Relaxed structures: Fm-3m Cs2PtCl6(110) on I-42d CuGaS2(110)

1 cell of Cs2PtCl6(110) on 2 of CuGaS2(110), with [1-10] along [1-10]; the film is strained by +4.5% and +3.0% in the plane and −1.7% along its normal. The learned potential PET-MAD placed the film on the substrate, for up to three pairs of terminations. DFT then relaxed up to 6 Å on each side of the interface, with the rest of the substrate held and the rest of the film rigid, and the same atoms of each slab alone.

The interface (36 Cl, 12 Cs, 24 Cu, 24 Ga, 6 Pt and 48 S atoms), relaxed in r2SCAN+rVV10:
150
Lattice="4.3727 6.0972 0 -8.5019 6.0972 0 0 0 57.6" pbc="T T F"
S -3.189 2.337 6.928
S -5.254 8.434 6.928
S -7.486 5.406 7.253
S -1.048 5.406 7.253
Cu -1.369 3.237 7.782
Ga -5.573 6.471 7.773
Ga 0.864 6.471 7.773
Cu -3.434 9.334 7.782
Cu -6.149 8.968 8.95
Cu 0.289 8.968 8.95
S -4.242 5.25 9.128
S 2.195 5.25 9.128
Ga -2.126 6.092 9.125
Ga 4.312 6.092 9.125
S 0.088 2.283 9.161
S -1.976 8.38 9.161
S -3.174 2.287 10.994
Ga -1.013 3.061 11.004
S -7.455 5.346 11.012
S -1.018 5.346 11.012
Cu -5.294 6.093 10.99
Cu 1.143 6.093 10.99
S -5.239 8.384 10.994
Ga -3.078 9.158 11.004
Cu 0 0 12.88
S 0.029 2.285 12.882
Ga -4.251 3.049 12.88
Ga 2.186 3.049 12.88
S -4.22 5.337 12.879
S 2.218 5.337 12.879
Cu -2.065 6.097 12.88
S -2.035 8.382 12.882
S -3.187 2.288 14.758
Cu -1.032 3.049 14.756
S -1.003 5.334 14.754
Ga -5.283 6.097 14.756
Ga 1.154 6.097 14.756
S -5.252 8.385 14.758
Cu -3.097 9.146 14.756
S -3.067 11.431 14.754
Ga 0 0 16.632
S 0.031 2.288 16.63
Cu -4.251 3.049 16.632
Cu 2.186 3.049 16.632
S -4.221 5.334 16.634
S 2.216 5.334 16.634
Ga -2.065 6.097 16.632
S -2.033 8.385 16.63
Ga -1.032 3.049 18.508
S -7.438 5.337 18.509
S -1.001 5.337 18.509
Cu -5.283 6.097 18.508
Cu 1.154 6.097 18.508
S -5.254 8.382 18.506
S 1.183 8.382 18.506
Ga -3.097 9.146 18.508
Cu 0 0 20.384
S 0.029 2.285 20.385
Ga -4.251 3.049 20.384
Ga 2.186 3.049 20.384
S -4.22 5.337 20.382
S 2.218 5.337 20.382
Cu -2.065 6.097 20.384
S -2.035 8.382 20.385
S -3.187 2.288 22.261
Cu -1.032 3.049 22.259
S -1.003 5.334 22.258
Ga -5.283 6.097 22.259
Ga 1.154 6.097 22.259
S -5.252 8.385 22.261
Cu -3.097 9.146 22.259
S -3.067 11.431 22.258
Ga 0 0.022 24.119
S -0.009 2.308 24.149
Cu 2.15 3.057 24.129
S -4.196 5.319 24.134
S 2.214 5.348 24.15
S -2.023 8.381 24.115
Ga -2.042 6.097 24.152
Cu 0.136 9.127 24.162
S -7.372 5.347 25.948
S -5.221 8.32 25.941
Ga -1.128 3.036 26.044
S -0.975 5.327 26.035
Ga -3.084 9.156 25.996
Cu -5.176 6.014 26.093
S 1.123 8.31 26.061
Cu 1.254 5.969 26.196
Ga 1.951 3.419 27.287
Cu 4.071 6.262 27.377
Cu -2.24 6.176 27.725
Ga -4.451 3.205 27.764
S 0.052 2.329 27.873
S -2.163 8.457 27.918
S -4.296 5.384 28.06
S 2.242 5.373 28.16
Cl 1.03 8.433 29.729
Cl -1.075 5.703 29.834
Pt -0.043 7.127 31.443
Cl -1.914 8.53 31.426
Cs -0.17 2.692 31.493
Cs -4.22 5.612 31.532
Cl 1.846 5.759 31.535
Cl -3.404 2.461 33.056
Cl -1.012 5.848 33.139
Cl -7.412 5.874 33.295
Cl -5.477 8.57 33.289
Pt -6.446 7.228 34.948
Cs -2.162 8.784 34.948
Cl 0.152 2.497 34.952
Cs 2.155 5.68 34.982
Cl -4.541 5.863 34.972
Cl -7.424 5.873 36.591
Cl -5.475 8.59 36.587
Cl -3.407 2.489 36.835
Cl -0.988 5.87 36.837
Cs -0.099 2.675 38.479
Cs -4.302 5.684 38.476
Cl 1.892 5.861 38.476
Pt -0.011 7.228 38.475
Cl -1.917 8.593 38.478
Cl -3.41 2.493 40.114
Cl -0.987 5.873 40.118
Cl -7.425 5.87 40.364
Cl -5.472 8.586 40.362
Cl 0.148 2.495 42.005
Cs 2.135 5.684 42.004
Cl -4.546 5.861 42.004
Pt -6.449 7.228 42.003
Cs -2.163 8.772 42.006
Cl -7.424 5.873 43.646
Cl -5.475 8.59 43.642
Cl -3.407 2.489 43.89
Cl -0.988 5.87 43.892
Cs -0.095 2.675 45.519
Cs -4.3 5.684 45.519
Cl 1.892 5.863 45.529
Pt -0.009 7.228 45.538
Cl -1.911 8.593 45.535
Cl -3.419 2.475 47.201
Cl -0.97 5.888 47.206
Cl -7.419 5.874 47.363
Cl -5.475 8.575 47.364
Cl 0.154 2.497 49.042
Cs 2.28 5.582 49.008
Cl -4.545 5.858 49.044
Pt -6.447 7.226 49.027
Cs -2.296 8.871 49.018
Cl -7.423 5.87 50.656
Cl -5.475 8.586 50.654

The strained slab of Fm-3m Cs2PtCl6(110) alone (36 Cl, 12 Cs and 6 Pt atoms), relaxed in r2SCAN+rVV10:
54
Lattice="4.3727 6.0972 0 -8.5019 6.0972 0 0 0 34.56" pbc="T T F"
Cl -3.414 2.484 6.885
Cl -0.984 5.877 6.884
Cs -0.246 2.786 8.518
Cs -4.146 5.578 8.522
Cl 1.888 5.864 8.504
Pt -0.012 7.229 8.508
Cl -1.913 8.594 8.505
Cl -3.413 2.485 10.172
Cl -0.984 5.876 10.172
Cl -7.411 5.891 10.325
Cl -5.487 8.573 10.322
Cl 0.152 2.5 11.989
Cs 2.147 5.683 11.998
Cl -4.549 5.871 11.991
Pt -6.449 7.234 11.983
Cs -2.17 8.783 11.999
Cl -7.424 5.878 13.632
Cl -5.475 8.595 13.628
Cl -3.407 2.493 13.876
Cl -0.988 5.875 13.877
Cs -0.099 2.679 15.52
Cs -4.302 5.689 15.517
Cl 1.891 5.866 15.517
Pt -0.012 7.232 15.516
Cl -1.917 8.597 15.518
Cl -3.41 2.497 17.155
Cl -0.987 5.878 17.159
Cl -7.425 5.875 17.405
Cl -5.472 8.591 17.403
Cl 0.148 2.5 19.046
Cs 2.135 5.689 19.045
Cl -4.546 5.866 19.044
Pt -6.449 7.232 19.044
Cs -2.164 8.777 19.047
Cl -7.424 5.878 20.687
Cl -5.475 8.595 20.683
Cl -3.407 2.493 20.931
Cl -0.988 5.875 20.933
Cs -0.095 2.68 22.56
Cs -4.3 5.689 22.56
Cl 1.892 5.868 22.57
Pt -0.009 7.233 22.578
Cl -1.911 8.598 22.576
Cl -3.42 2.479 24.242
Cl -0.97 5.893 24.247
Cl -7.419 5.878 24.404
Cl -5.475 8.58 24.405
Cs 2.28 5.587 26.049
Cl 0.154 2.501 26.083
Cl -4.545 5.863 26.085
Pt -6.447 7.23 26.068
Cs -2.296 8.876 26.058
Cl -7.423 5.875 27.697
Cl -5.475 8.59 27.695
